Relaxed surfaces of Ni15Ir8B6 (Fm-3m)

Miller indices refer to the conventional cell with roughly a = 10.7 Å. A slab's termination, or an adsorbate's site, needn't be the most stable one. Unless it was free, the lattice is the bulk crystal's, which may come from another functional.

A (111) slab (12 B, 16 Ir and 30 Ni atoms, net moment 19.7 μB), relaxed in r2SCAN with the first 23 atoms held:
58
Lattice="7.6413 0 0 -3.8206 6.6175 0 0 0 26.0044" pbc="T T F"
Ir -1.899 3.315 11.055
Ir 1.899 3.315 11.055
Ir 0 6.604 11.055
Ni 1.26 0.727 11.342
Ni 6.382 0.727 11.342
Ni 3.821 5.163 11.342
B 0 2.398 11.704
B -1.744 5.419 11.704
B 1.744 5.419 11.704
Ni 3.821 2.206 11.839
Ir 0 4.412 12.605
Ni 0 0 13.399
Ni 2.519 0 13.399
Ni 5.122 0 13.399
Ni -1.26 2.182 13.399
Ni 1.26 2.182 13.399
Ni -2.561 4.436 13.399
Ni 2.561 4.436 13.399
Ir 3.821 2.206 14.193
Ni 0 4.412 14.959
B 2.077 1.199 15.095
B 5.565 1.199 15.095
B 3.821 4.22 15.095
Ni 2.554 0.054 7.296
Ni 5.088 0.054 7.296
Ni 1.324 2.184 7.296
Ni 3.821 2.206 7.255
Ni 6.317 2.184 7.296
Ni 2.591 4.379 7.296
Ni 5.051 4.379 7.296
Ir 0 4.412 7.909
Ni 0 0 8.065
B -1.674 3.445 8.918
B 1.674 3.445 8.918
B 0 6.344 8.918
Ni 2.564 1.48 9.277
Ni 5.077 1.48 9.277
Ni 3.821 3.657 9.277
Ir 0 2.093 9.48
Ir -2.008 5.571 9.48
Ir 2.008 5.571 9.48
Ni 0 1.45 15.438
Ni -2.565 5.892 15.438
Ni 2.565 5.892 15.438
Ir -1.908 3.31 15.725
Ir 1.908 3.31 15.725
Ir 0 6.614 15.725
Ir 1.902 1.098 17.281
Ir 5.739 1.098 17.281
Ir 3.821 4.421 17.281
Ni 0 2.953 17.545
Ni -1.263 5.141 17.545
Ni 1.263 5.141 17.545
B 3.821 0.264 17.888
B 2.139 3.177 17.888
B 5.502 3.177 17.888
Ni 0 0 18.061
Ir 3.821 2.206 18.737

A (111) slab (12 B, 16 Ir and 30 Ni atoms, net moment 23.8 μB), relaxed in r2SCAN with the first 29 atoms held:
58
Lattice="7.6413 0 0 -3.8206 6.6175 0 0 0 26.0044" pbc="T T F"
Ni 2.554 0.054 6.046
Ni 5.088 0.054 6.046
Ni 1.324 2.184 6.046
Ni 3.821 2.206 6.005
Ni 6.317 2.184 6.046
Ni 2.591 4.379 6.046
Ni 5.051 4.379 6.046
Ir 0 4.412 6.659
Ni 0 0 6.815
B -1.674 3.445 7.668
B 1.674 3.445 7.668
B 0 6.344 7.668
Ni 2.564 1.48 8.027
Ni 5.077 1.48 8.027
Ni 3.821 3.657 8.027
Ir 0 2.093 8.23
Ir -2.008 5.571 8.23
Ir 2.008 5.571 8.23
Ir -1.899 3.315 9.805
Ir 1.899 3.315 9.805
Ir 0 6.604 9.805
Ni 1.26 0.727 10.092
Ni 6.382 0.727 10.092
Ni 3.821 5.163 10.092
B 0 2.398 10.454
B -1.744 5.419 10.454
B 1.744 5.419 10.454
Ni 3.821 2.206 10.589
Ir 0 4.412 11.355
Ni 0 0 12.136
Ni 2.518 0.003 12.151
Ni 5.123 0.003 12.151
Ni 1.262 2.179 12.151
Ni 6.379 2.179 12.151
Ni 2.564 4.435 12.151
Ni 5.077 4.435 12.151
Ir 3.821 2.206 12.952
Ni 0 4.412 13.711
B 2.087 1.205 13.88
B 5.555 1.205 13.88
B 3.821 4.208 13.88
Ni 0 1.456 14.184
Ni -2.56 5.89 14.184
Ni 2.56 5.89 14.184
Ir 3.821 0.005 14.499
Ir 1.915 3.306 14.499
Ir 5.727 3.306 14.499
Ir 1.851 1.069 16.045
Ir 5.79 1.069 16.045
Ir 3.821 4.48 16.045
Ni 0 2.953 16.3
Ni -1.263 5.141 16.3
Ni 1.263 5.141 16.3
B 3.821 0.298 16.636
B 2.169 3.16 16.636
B 5.473 3.16 16.636
Ni 0 0 17.031
Ir 3.821 2.206 17.504

A (111) slab (12 B, 16 Ir and 30 Ni atoms, net moment 22.4 μB), relaxed in r2SCAN with the first 29 atoms held:
58
Lattice="7.6413 0 0 -3.8206 6.6175 0 0 0 26.0044" pbc="T T F"
Ir 3.821 2.206 6.017
Ni 0 0 6.694
B 3.821 0.264 6.866
B 2.139 3.177 6.866
B 5.502 3.177 6.866
Ni 0 2.953 7.209
Ni -1.263 5.141 7.209
Ni 1.263 5.141 7.209
Ir 1.902 1.098 7.473
Ir 5.739 1.098 7.473
Ir 3.821 4.421 7.473
Ir -1.908 3.31 9.03
Ir 1.908 3.31 9.03
Ir 0 6.614 9.03
Ni 0 1.45 9.317
Ni -2.565 5.892 9.317
Ni 2.565 5.892 9.317
B 2.077 1.199 9.66
B 5.565 1.199 9.66
B 3.821 4.22 9.66
Ni 0 4.412 9.796
Ir 3.821 2.206 10.562
Ni 0 0 11.355
Ni 2.519 0 11.355
Ni 5.122 0 11.355
Ni -1.26 2.182 11.355
Ni 1.26 2.182 11.355
Ni -2.561 4.436 11.355
Ni 2.561 4.436 11.355
Ir 0 4.412 12.143
Ni 3.821 2.206 12.945
B 0 2.393 13.05
B -1.748 5.421 13.05
B 1.748 5.421 13.05
Ni 1.269 0.732 13.386
Ni 6.373 0.732 13.386
Ni 3.821 5.153 13.386
Ir -1.861 3.337 13.726
Ir 1.861 3.337 13.726
Ir 0 6.56 13.726
Ir 0 2.062 15.283
Ir -2.035 5.586 15.283
Ir 2.035 5.586 15.283
Ni 2.566 1.482 15.471
Ni 5.075 1.482 15.471
Ni 3.821 3.654 15.471
B -1.679 3.442 15.852
B 1.679 3.442 15.852
B 0 6.351 15.852
Ni 0 0 16.73
Ir 0 4.412 16.821
Ni 2.55 0.054 17.463
Ni 5.091 0.054 17.463
Ni 1.321 2.182 17.463
Ni 3.821 2.206 17.494
Ni 6.32 2.182 17.463
Ni 2.592 4.382 17.463
Ni 5.049 4.382 17.463

A (111) slab with H2O added as an adsorbate (12 B, 2 H, 16 Ir, 30 Ni and 1 O atoms, net moment 23.8 μB), relaxed in r2SCAN with the first 29 atoms held:
61
Lattice="7.6413 0 0 -3.8206 6.6175 0 0 0 26.0044" pbc="T T F"
Ni 2.554 0.054 6.046
Ni 5.088 0.054 6.046
Ni 1.324 2.184 6.046
Ni 3.821 2.206 6.005
Ni 6.317 2.184 6.046
Ni 2.591 4.379 6.046
Ni 5.051 4.379 6.046
Ir 0 4.412 6.659
Ni 0 0 6.815
B -1.674 3.445 7.668
B 1.674 3.445 7.668
B 0 6.344 7.668
Ni 2.564 1.48 8.027
Ni 5.077 1.48 8.027
Ni 3.821 3.657 8.027
Ir 0 2.093 8.23
Ir -2.008 5.571 8.23
Ir 2.008 5.571 8.23
Ir -1.899 3.315 9.805
Ir 1.899 3.315 9.805
Ir 0 6.604 9.805
Ni 1.26 0.727 10.092
Ni 6.382 0.727 10.092
Ni 3.821 5.163 10.092
B 0 2.398 10.454
B -1.744 5.419 10.454
B 1.744 5.419 10.454
Ni 3.821 2.206 10.589
Ir 0 4.412 11.355
Ni 0.002 0.001 12.13
Ni 2.519 0.002 12.149
Ni 5.123 0.004 12.148
Ni 1.261 2.18 12.149
Ni 2.565 4.434 12.148
Ni 6.378 2.181 12.155
Ni 5.078 4.432 12.155
Ir 3.82 2.205 12.947
Ni -0.011 4.405 13.721
B 2.081 1.201 13.875
B 5.553 1.199 13.887
B 3.815 4.208 13.887
Ni -0.006 1.454 14.176
Ni -2.564 5.884 14.176
Ni 2.558 5.888 14.172
Ir 3.819 0.012 14.498
Ir 1.92 3.3 14.498
Ir 5.708 3.295 14.518
Ir 1.822 1.051 16.035
Ir 5.813 1.035 16.058
Ir 3.803 4.515 16.059
Ni -0.012 2.942 16.3
Ni -1.277 5.135 16.299
Ni 1.228 5.121 16.256
B 3.813 0.272 16.64
B 2.143 3.164 16.641
B 5.473 3.159 16.641
Ni 0.038 0.021 17.22
Ir 3.815 2.201 17.443
H 2.846 5.167 18.888
H 2.082 6.504 18.896
O 2.974 6.126 18.981

A (111) slab with H2O added as an adsorbate (12 B, 2 H, 16 Ir, 30 Ni and 1 O atoms, net moment 22.1 μB), relaxed in r2SCAN with the first 29 atoms held:
61
Lattice="7.6413 0 0 -3.8206 6.6175 0 0 0 26.0044" pbc="T T F"
Ir 3.821 2.206 6.017
Ni 0 0 6.694
B 3.821 0.264 6.866
B 2.139 3.177 6.866
B 5.502 3.177 6.866
Ni 0 2.953 7.209
Ni -1.263 5.141 7.209
Ni 1.263 5.141 7.209
Ir 1.902 1.098 7.473
Ir 5.739 1.098 7.473
Ir 3.821 4.421 7.473
Ir -1.908 3.31 9.03
Ir 1.908 3.31 9.03
Ir 0 6.614 9.03
Ni 0 1.45 9.317
Ni -2.565 5.892 9.317
Ni 2.565 5.892 9.317
B 2.077 1.199 9.66
B 5.565 1.199 9.66
B 3.821 4.22 9.66
Ni 0 4.412 9.796
Ir 3.821 2.206 10.562
Ni 0 0 11.355
Ni 2.519 0 11.355
Ni 5.122 0 11.355
Ni -1.26 2.182 11.355
Ni 1.26 2.182 11.355
Ni -2.561 4.436 11.355
Ni 2.561 4.436 11.355
Ir -0.001 4.412 12.142
Ni 3.819 2.201 12.946
B 0 2.39 13.048
B -1.748 5.419 13.047
B 1.748 5.422 13.052
Ni 1.27 0.732 13.382
Ni 6.37 0.731 13.386
Ni 3.82 5.154 13.385
Ir -1.86 3.334 13.725
Ir 1.86 3.34 13.721
Ir 0.002 6.558 13.732
Ir 0.003 2.057 15.28
Ir -2.034 5.584 15.272
Ir 2.029 5.592 15.29
Ni 2.57 1.485 15.46
Ni 5.083 1.465 15.497
Ni 3.827 3.653 15.45
B 1.68 3.445 15.844
B -1.685 3.438 15.851
B 0.021 6.372 15.875
Ni -3.808 6.616 16.719
Ir -0.008 4.415 16.808
Ni 2.512 0.062 17.436
Ni 2.605 4.358 17.443
Ni 5.11 0.046 17.541
Ni 1.321 2.189 17.458
Ni 3.813 2.221 17.477
Ni 6.32 2.205 17.464
Ni 5.047 4.391 17.456
H 0.643 5.482 19.489
O 1.18 6.29 19.577
H 4.405 0.34 19.941

A (111) slab with NH3 added as an adsorbate (12 B, 3 H, 16 Ir, 1 N and 30 Ni atoms, net moment 23.6 μB), relaxed in r2SCAN with the first 29 atoms held:
62
Lattice="7.6413 0 0 -3.8206 6.6175 0 0 0 26.0044" pbc="T T F"
Ni 2.554 0.054 6.046
Ni 5.088 0.054 6.046
Ni 1.324 2.184 6.046
Ni 3.821 2.206 6.005
Ni 6.317 2.184 6.046
Ni 2.591 4.379 6.046
Ni 5.051 4.379 6.046
Ir 0 4.412 6.659
Ni 0 0 6.815
B -1.674 3.445 7.668
B 1.674 3.445 7.668
B 0 6.344 7.668
Ni 2.564 1.48 8.027
Ni 5.077 1.48 8.027
Ni 3.821 3.657 8.027
Ir 0 2.093 8.23
Ir -2.008 5.571 8.23
Ir 2.008 5.571 8.23
Ir -1.899 3.315 9.805
Ir 1.899 3.315 9.805
Ir 0 6.604 9.805
Ni 1.26 0.727 10.092
Ni 6.382 0.727 10.092
Ni 3.821 5.163 10.092
B 0 2.398 10.454
B -1.744 5.419 10.454
B 1.744 5.419 10.454
Ni 3.821 2.206 10.589
Ir 0 4.412 11.355
Ni 0.001 0 12.125
Ni 2.52 0.002 12.149
Ni 5.122 0.004 12.148
Ni 1.262 2.181 12.149
Ni 2.564 4.433 12.148
Ni 6.377 2.181 12.154
Ni 5.078 4.432 12.154
Ir 3.821 2.205 12.947
Ni -0.011 4.404 13.721
B 2.08 1.2 13.874
B 5.553 1.199 13.888
B 3.815 4.208 13.889
Ni -0.007 1.453 14.171
Ni -2.566 5.884 14.172
Ni 2.556 5.887 14.169
Ir 3.817 0.012 14.499
Ir 1.92 3.298 14.5
Ir 5.708 3.295 14.52
Ir 1.817 1.048 16.036
Ir 5.813 1.036 16.055
Ir 3.805 4.514 16.057
Ni -0.009 2.946 16.3
Ni -1.273 5.135 16.3
Ni 1.233 5.122 16.264
B 3.813 0.266 16.645
B 2.139 3.166 16.645
B 5.486 3.165 16.65
Ni 0.026 0.014 17.188
Ir 3.818 2.201 17.419
N 3.164 6.251 19.023
H 6.07 0.069 19.113
H 3.045 5.244 19.107
H 3.762 6.578 19.774

A (111) slab with NH3 added as an adsorbate (12 B, 3 H, 16 Ir, 1 N and 30 Ni atoms, net moment 21.9 μB), relaxed in r2SCAN with the first 29 atoms held:
62
Lattice="7.6413 0 0 -3.8206 6.6175 0 0 0 26.0044" pbc="T T F"
Ir 3.821 2.206 6.017
Ni 0 0 6.694
B 3.821 0.264 6.866
B 2.139 3.177 6.866
B 5.502 3.177 6.866
Ni 0 2.953 7.209
Ni -1.263 5.141 7.209
Ni 1.263 5.141 7.209
Ir 1.902 1.098 7.473
Ir 5.739 1.098 7.473
Ir 3.821 4.421 7.473
Ir -1.908 3.31 9.03
Ir 1.908 3.31 9.03
Ir 0 6.614 9.03
Ni 0 1.45 9.317
Ni -2.565 5.892 9.317
Ni 2.565 5.892 9.317
B 2.077 1.199 9.66
B 5.565 1.199 9.66
B 3.821 4.22 9.66
Ni 0 4.412 9.796
Ir 3.821 2.206 10.562
Ni 0 0 11.355
Ni 2.519 0 11.355
Ni 5.122 0 11.355
Ni -1.26 2.182 11.355
Ni 1.26 2.182 11.355
Ni -2.561 4.436 11.355
Ni 2.561 4.436 11.355
Ir 0 4.412 12.141
Ni 3.83 2.211 12.948
B 0.002 2.394 13.048
B 1.752 5.423 13.045
B -1.748 5.421 13.052
Ni 1.269 0.73 13.388
Ni 6.375 0.735 13.383
Ni 3.825 5.152 13.385
Ir -1.854 3.342 13.737
Ir 1.863 3.34 13.722
Ir 0 6.56 13.72
Ir 0.001 2.064 15.277
Ir -2.037 5.576 15.295
Ir 2.043 5.596 15.277
Ni 2.567 1.49 15.445
Ni 5.073 1.486 15.461
Ni 3.831 3.669 15.49
B 1.68 3.441 15.845
B 0.001 6.346 15.839
B -1.718 3.459 15.888
Ni -0.003 0.016 16.732
Ir 0.007 4.403 16.808
Ni 2.573 0.081 17.438
Ni 6.333 2.153 17.444
Ni 5.09 0.051 17.456
Ni 1.32 2.175 17.456
Ni 3.815 2.188 17.467
Ni 2.569 4.37 17.455
Ni 5.038 4.429 17.565
N -2.494 4.58 19.554
H -1.506 4.597 19.792
H -2.921 5.441 19.881
H 4.709 3.799 20.03

A (111) slab with NH3 added as an adsorbate (12 B, 3 H, 16 Ir, 1 N and 30 Ni atoms, net moment 22.1 μB), relaxed in r2SCAN with the first 29 atoms held:
62
Lattice="7.6413 0 0 -3.8206 6.6175 0 0 0 26.0044" pbc="T T F"
Ni 2.554 0.054 6.046
Ni 5.088 0.054 6.046
Ni 1.324 2.184 6.046
Ni 3.821 2.206 6.005
Ni 6.317 2.184 6.046
Ni 2.591 4.379 6.046
Ni 5.051 4.379 6.046
Ir 0 4.412 6.659
Ni 0 0 6.815
B -1.674 3.445 7.668
B 1.674 3.445 7.668
B 0 6.344 7.668
Ni 2.564 1.48 8.027
Ni 5.077 1.48 8.027
Ni 3.821 3.657 8.027
Ir 0 2.093 8.23
Ir -2.008 5.571 8.23
Ir 2.008 5.571 8.23
Ir -1.899 3.315 9.805
Ir 1.899 3.315 9.805
Ir 0 6.604 9.805
Ni 1.26 0.727 10.092
Ni 6.382 0.727 10.092
Ni 3.821 5.163 10.092
B 0 2.398 10.454
B -1.744 5.419 10.454
B 1.744 5.419 10.454
Ni 3.821 2.206 10.589
Ir 0 4.412 11.355
Ni 2.515 0.006 12.144
Ni 5.126 0.006 12.144
Ni 3.821 6.615 12.134
Ni 1.26 2.176 12.151
Ni 6.381 2.176 12.152
Ni 2.564 4.432 12.153
Ni 5.078 4.432 12.153
Ir 3.821 2.202 12.954
Ni -0.001 4.381 13.704
B 2.084 1.195 13.881
B 5.558 1.195 13.88
B 3.821 4.197 13.878
Ni 0.001 1.448 14.19
Ni -2.571 5.879 14.187
Ni 2.572 5.879 14.186
Ir 1.909 3.295 14.501
Ir 5.732 3.294 14.503
Ir 0 6.6 14.469
Ir 1.858 1.066 16.05
Ir 5.786 1.064 16.047
Ir 3.82 4.376 16.06
Ni 0.001 2.942 16.323
Ni -1.262 5.142 16.298
Ni 1.263 5.142 16.296
B 3.821 0.327 16.562
B 2.141 3.162 16.669
B 5.505 3.165 16.672
Ni 3.822 6.554 16.924
Ir 3.827 2.222 17.576
H 3.043 0.283 19.232
H 4.679 0.276 19.186
N 3.865 0.88 19.265
H 3.892 1.362 20.155
